Relaxed structures: Pm-3m RuAl(100) on Fm-3m NiO(100)

2 cells of RuAl(100) on 1 of NiO(100), with [010] along [011]; the film is strained by −1.4% and −1.6% in the plane and +1.7% along its normal. The learned potential PET-MAD placed the film on the substrate, for up to three pairs of terminations. DFT then relaxed up to 6 Å on each side of the interface, with the rest of the substrate held and the rest of the film rigid, and the same atoms of each slab alone.

The interface (8 Al, 18 Ni, 18 O and 8 Ru atoms), relaxed in r2SCAN+rVV10:
52
Lattice="2.9364 0 0 0 5.8625 0 0 0 43.2" pbc="T T F"
O 1.466 1.442 6.997
Ni 2.934 2.907 7.012
O 1.465 4.373 6.997
Ni 2.934 5.839 7.009
Ni 1.465 1.441 9.108
O 2.933 2.906 9.129
Ni 1.466 4.372 9.108
O 2.934 5.838 9.126
O 1.467 1.441 11.229
Ni 2.935 2.906 11.211
O 1.467 4.372 11.229
Ni 2.935 5.838 11.21
Ni 1.468 1.44 13.321
O 0 2.906 13.321
Ni 1.468 4.371 13.321
O 0 5.837 13.321
O 1.468 1.445 15.395
Ni 0 2.911 15.395
O 1.468 4.376 15.395
Ni 0 5.842 15.395
Ni 1.468 1.45 17.47
O 0 2.916 17.47
Ni 1.468 4.382 17.47
O 0 5.847 17.47
O 1.469 1.452 19.56
Ni 0.001 2.917 19.565
O 1.469 4.381 19.56
Ni 0.001 5.848 19.565
Ni 1.47 1.447 21.642
Ni 1.47 4.39 21.644
O 0.002 2.919 21.662
O 0.002 5.85 21.659
O 1.472 1.46 23.693
O 1.472 4.389 23.693
Ni 0.004 2.921 23.78
Ni 0.004 5.852 23.842
Ru 1.473 1.467 25.833
Ru 1.473 4.362 25.834
Al 0.005 5.845 27.303
Al 0.005 2.915 27.353
Ru 1.473 1.441 28.814
Ru 1.473 4.388 28.814
Al 0.005 2.915 30.343
Al 0.005 5.846 30.354
Ru 1.473 1.449 31.857
Ru 1.473 4.38 31.857
Al 0.006 2.914 33.331
Al 0.006 5.846 33.331
Ru 1.474 1.448 34.885
Ru 1.474 4.379 34.885
Al 0.006 2.917 36.192
Al 0.006 5.848 36.192

The strained slab of Pm-3m RuAl(100) alone (8 Al and 8 Ru atoms), relaxed in r2SCAN+rVV10:
16
Lattice="2.9364 0 0 0 5.8625 0 0 0 24" pbc="T T F"
Ru 1.473 1.613 6.86
Ru 1.473 4.215 6.859
Al 0.004 5.845 8.218
Al 0.004 2.914 8.428
Ru 1.473 1.412 9.794
Ru 1.473 4.416 9.795
Al 0.004 2.914 11.296
Al 0.004 5.845 11.332
Ru 1.472 1.448 12.807
Ru 1.472 4.38 12.807
Al 0.005 2.914 14.281
Al 0.005 5.845 14.281
Ru 1.473 1.447 15.835
Ru 1.473 4.379 15.835
Al 0.005 2.916 17.142
Al 0.005 5.847 17.142

The interface (8 Al, 18 Ni, 18 O and 8 Ru atoms), relaxed in r2SCAN+rVV10:
52
Lattice="2.9364 0 0 0 5.8625 0 0 0 43.2" pbc="T T F"
O 1.466 1.442 7.109
Ni 2.934 2.907 7.123
O 1.465 4.373 7.109
Ni 2.934 5.839 7.12
Ni 1.465 1.441 9.219
O 2.933 2.906 9.241
Ni 1.466 4.372 9.219
O 2.934 5.838 9.238
O 1.467 1.441 11.341
Ni 2.935 2.906 11.323
O 1.467 4.372 11.341
Ni 2.935 5.838 11.322
Ni 1.468 1.44 13.432
O 0 2.906 13.432
Ni 1.468 4.371 13.432
O 0 5.837 13.432
O 1.468 1.445 15.507
Ni 0 2.911 15.507
O 1.468 4.376 15.507
Ni 0 5.842 15.507
Ni 1.468 1.45 17.581
O 0 2.916 17.581
Ni 1.468 4.382 17.581
O 0 5.847 17.581
O 1.468 1.458 19.657
Ni 0 2.924 19.655
O 1.468 4.389 19.657
Ni 0 5.855 19.655
O 0 0.002 21.731
Ni 1.468 1.467 21.719
O 0 2.933 21.732
Ni 1.468 4.399 21.719
O 1.468 1.469 23.805
O 1.468 4.4 23.805
Ni 0 0.001 23.877
Ni 0 2.932 23.878
Al 1.468 1.466 25.669
Al 1.468 4.399 25.669
Ru 0 0.001 26.977
Ru 0 2.933 26.975
Al 1.469 1.468 28.522
Al 1.469 4.396 28.522
Ru 0.001 0.001 30.033
Ru 0.001 2.932 30.034
Al 1.469 1.466 31.53
Al 1.469 4.397 31.53
Ru 0.002 0.001 33.037
Ru 0.002 2.932 33.037
Al 1.471 1.467 34.527
Al 1.471 4.398 34.527
Ru 0.003 0.002 35.958
Ru 0.003 2.933 35.958

The strained slab of Pm-3m RuAl(100) alone (8 Al and 8 Ru atoms), relaxed in r2SCAN+rVV10:
16
Lattice="2.9364 0 0 0 5.8625 0 0 0 24" pbc="T T F"
Al 1.47 1.449 6.866
Al 1.47 4.38 6.866
Ru 0.002 2.915 8.136
Ru 0.002 5.846 8.136
Al 1.47 1.449 9.697
Al 1.47 4.38 9.697
Ru 0.002 2.914 11.21
Ru 0.002 5.846 11.21
Al 1.47 1.449 12.7
Al 1.47 4.38 12.7
Ru 0.003 2.915 14.207
Ru 0.003 5.846 14.207
Al 1.472 1.45 15.697
Al 1.472 4.381 15.697
Ru 0.004 2.916 17.127
Ru 0.004 5.847 17.127
